Relaxed structures: CaNi4Si6

Films of CaNi4Si6 with (001) faces were cut to different thicknesses. Each has the bulk's composition, and bare surfaces. Indices refer to the conventional cell of the ordered crystal (I-42m). The in-plane lattice was held at the bulk's, and all atoms relaxed.

CaNi4Si6 (I-42m), relaxed in PBEsol:
{"group": "I-42m", "cell": {"a": 6.027, "c": 8.402}, "sites": [["Ca", "2a", 0, 0, 0], ["Ni", "8i", 0.1626, 0.1626, 0.4009], ["Si", "4c", 0, 0.5, 0], ["Si", "8i", 0.1994, 0.1994, 0.682]]}

CaNi4Si6 (I-42m), relaxed in r2SCAN+rVV10:
{"group": "I-42m", "cell": {"a": 6.042, "c": 8.396}, "sites": [["Ca", "2a", 0, 0, 0], ["Ni", "8i", 0.1619, 0.1619, 0.3989], ["Si", "4c", 0, 0.5, 0], ["Si", "8i", 0.1998, 0.1998, 0.6797]]}

The (001) surface of CaNi4Si6 (I-42m), 4.2 Å film, relaxed in r2SCAN:
11
Lattice="6.0557 0 0 0 6.0557 0 0 0 16.059" pbc="T T F"
Si 5.094 0.962 6.299
Si 0.962 5.094 6.299
Ni 1.07 1.07 7.448
Ni 4.986 4.986 7.448
Si 3.028 0 8.03
Si 0 3.028 8.03
Ca 3.028 3.028 8.03
Ni 4.986 1.07 8.611
Ni 1.07 4.986 8.611
Si 0.962 0.962 9.76
Si 5.094 5.094 9.76

The (001) surface of CaNi4Si6 (I-42m), 4.2 Å film, relaxed in PBEsol:
11
Lattice="6.0271 0 0 0 6.0271 0 0 0 16.059" pbc="T T F"
Si 5.041 0.986 6.313
Si 0.986 5.041 6.313
Ni 1.063 1.063 7.428
Ni 4.964 4.964 7.428
Si 3.014 0 8.03
Si 0 3.014 8.03
Ca 3.014 3.014 8.03
Ni 4.964 1.063 8.631
Ni 1.063 4.964 8.631
Si 0.986 0.986 9.746
Si 5.041 5.041 9.746

The (001) surface of CaNi4Si6 (I-42m), 4.2 Å film, relaxed in r2SCAN+rVV10:
11
Lattice="6.0414 0 0 0 6.0414 0 0 0 16.059" pbc="T T F"
Si 5.073 0.968 6.301
Si 0.968 5.073 6.301
Ni 1.065 1.065 7.444
Ni 4.976 4.976 7.444
Si 3.021 0 8.03
Si 0 3.021 8.03
Ca 3.021 3.021 8.03
Ni 4.976 1.065 8.615
Ni 1.065 4.976 8.615
Si 0.968 0.968 9.758
Si 5.073 5.073 9.758

The (001) surface of CaNi4Si6 (I-42m), 8.4 Å film, relaxed in r2SCAN:
22
Lattice="6.0557 0 0 0 6.0557 0 0 0 20.2602" pbc="T T F"
Si 5.133 0.923 6.251
Si 0.923 5.133 6.251
Ca 3.028 3.028 6.771
Ni 0.99 0.99 7.564
Ni 5.066 5.066 7.564
Si 3.028 0 7.861
Si 0 3.028 7.861
Ni 4.879 1.176 8.75
Ni 1.176 4.879 8.75
Si 0.887 0.887 9.83
Si 5.169 5.169 9.83
Si 3.915 2.141 10.43
Si 2.141 3.915 10.43
Ni 1.851 1.851 11.51
Ni 4.204 4.204 11.51
Si 3.028 0 12.4
Si 0 3.028 12.4
Ni 4.018 2.038 12.696
Ni 2.038 4.018 12.696
Ca 0 0 13.489
Si 2.105 2.105 14.009
Si 3.951 3.951 14.009

The (001) surface of CaNi4Si6 (I-42m), 8.4 Å film, relaxed in PBEsol:
22
Lattice="6.0271 0 0 0 6.0271 0 0 0 20.2602" pbc="T T F"
Si 5.095 0.932 6.251
Si 0.932 5.095 6.251
Ca 3.014 3.014 6.836
Ni 0.985 0.985 7.554
Ni 5.042 5.042 7.554
Si 3.014 0 7.873
Si 0 3.014 7.873
Ni 4.859 1.168 8.745
Ni 1.168 4.859 8.745
Si 0.896 0.896 9.825
Si 5.132 5.132 9.825
Si 3.909 2.118 10.435
Si 2.118 3.909 10.435
Ni 1.845 1.845 11.516
Ni 4.182 4.182 11.516
Si 3.014 0 12.387
Si 0 3.014 12.387
Ni 3.999 2.028 12.706
Ni 2.028 3.999 12.706
Ca 0 0 13.425
Si 2.082 2.082 14.009
Si 3.945 3.945 14.009

The (001) surface of CaNi4Si6 (I-42m), 8.4 Å film, relaxed in r2SCAN+rVV10:
22
Lattice="6.0414 0 0 0 6.0414 0 0 0 20.2602" pbc="T T F"
Si 5.119 0.922 6.249
Si 0.922 5.119 6.249
Ca 3.021 3.021 6.784
Ni 0.986 0.986 7.567
Ni 5.056 5.056 7.567
Si 3.021 0 7.87
Si 0 3.021 7.87
Ni 4.867 1.175 8.75
Ni 1.175 4.867 8.75
Si 0.885 0.885 9.832
Si 5.156 5.156 9.832
Si 3.906 2.135 10.428
Si 2.135 3.906 10.428
Ni 1.846 1.846 11.51
Ni 4.195 4.195 11.51
Si 3.021 0 12.39
Si 0 3.021 12.39
Ni 4.006 2.035 12.693
Ni 2.035 4.006 12.693
Ca 0 0 13.476
Si 2.099 2.099 14.011
Si 3.943 3.943 14.011

The (001) surface of CaNi4Si6 (I-42m), 12.6 Å film, relaxed in r2SCAN:
33
Lattice="6.0557 0 0 0 6.0557 0 0 0 24.4614" pbc="T T F"
Si 5.122 0.934 6.286
Si 0.934 5.122 6.286
Ca 3.028 3.028 6.697
Ni 1.057 1.057 7.469
Ni 4.999 4.999 7.469
Si 3.028 0 7.76
Si 0 3.028 7.76
Ni 5.028 1.027 8.849
Ni 1.027 5.028 8.849
Si 1.145 1.145 9.658
Si 4.91 4.91 9.658
Si 4.073 1.983 10.522
Si 1.983 4.073 10.522
Ni 1.987 1.987 11.497
Ni 4.069 4.069 11.497
Ca 0 0 12.231
Si 3.028 0 12.231
Si 0 3.028 12.231
Ni 4.069 1.987 12.964
Ni 1.987 4.069 12.964
Si 1.983 1.983 13.94
Si 4.073 4.073 13.94
Si 4.91 1.145 14.804
Si 1.145 4.91 14.804
Ni 1.027 1.027 15.612
Ni 5.028 5.028 15.612
Si 3.028 0 16.702
Si 0 3.028 16.702
Ni 4.999 1.057 16.992
Ni 1.057 4.999 16.992
Ca 3.028 3.028 17.765
Si 0.934 0.934 18.175
Si 5.122 5.122 18.175

The (001) surface of CaNi4Si6 (I-42m), 12.6 Å film, relaxed in PBEsol:
33
Lattice="6.0271 0 0 0 6.0271 0 0 0 24.4614" pbc="T T F"
Si 5.087 0.94 6.286
Si 0.94 5.087 6.286
Ca 3.014 3.014 6.812
Ni 1.046 1.046 7.476
Ni 4.982 4.982 7.476
Si 3.014 0 7.799
Si 0 3.014 7.799
Ni 4.996 1.031 8.842
Ni 1.031 4.996 8.842
Si 1.142 1.142 9.673
Si 4.885 4.885 9.673
Si 4.043 1.984 10.506
Si 1.984 4.043 10.506
Ni 1.974 1.974 11.523
Ni 4.053 4.053 11.523
Ca 0 0 12.231
Si 3.014 0 12.231
Si 0 3.014 12.231
Ni 4.053 1.974 12.939
Ni 1.974 4.053 12.939
Si 1.984 1.984 13.956
Si 4.043 4.043 13.956
Si 4.885 1.142 14.788
Si 1.142 4.885 14.788
Ni 1.031 1.031 15.62
Ni 4.996 4.996 15.62
Si 3.014 0 16.663
Si 0 3.014 16.663
Ni 4.982 1.046 16.985
Ni 1.046 4.982 16.985
Ca 3.014 3.014 17.649
Si 0.94 0.94 18.175
Si 5.087 5.087 18.175

The (001) surface of CaNi4Si6 (I-42m), 12.6 Å film, relaxed in r2SCAN+rVV10:
33
Lattice="6.0414 0 0 0 6.0414 0 0 0 24.4614" pbc="T T F"
Si 5.109 0.933 6.287
Si 0.933 5.109 6.287
Ca 3.021 3.021 6.718
Ni 1.052 1.052 7.477
Ni 4.989 4.989 7.477
Si 3.021 0 7.778
Si 0 3.021 7.778
Ni 5.015 1.027 8.852
Ni 1.027 5.015 8.852
Si 1.144 1.144 9.664
Si 4.898 4.898 9.664
Si 4.061 1.981 10.521
Si 1.981 4.061 10.521
Ni 1.982 1.982 11.503
Ni 4.06 4.06 11.503
Ca 0 0 12.231
Si 3.021 0 12.231
Si 0 3.021 12.231
Ni 4.06 1.982 12.958
Ni 1.982 4.06 12.958
Si 1.981 1.981 13.941
Si 4.061 4.061 13.941
Si 4.898 1.144 14.797
Si 1.144 4.898 14.797
Ni 1.027 1.027 15.609
Ni 5.015 5.015 15.609
Si 3.021 0 16.683
Si 0 3.021 16.683
Ni 4.989 1.052 16.984
Ni 1.052 4.989 16.984
Ca 3.021 3.021 17.743
Si 0.933 0.933 18.174
Si 5.109 5.109 18.174
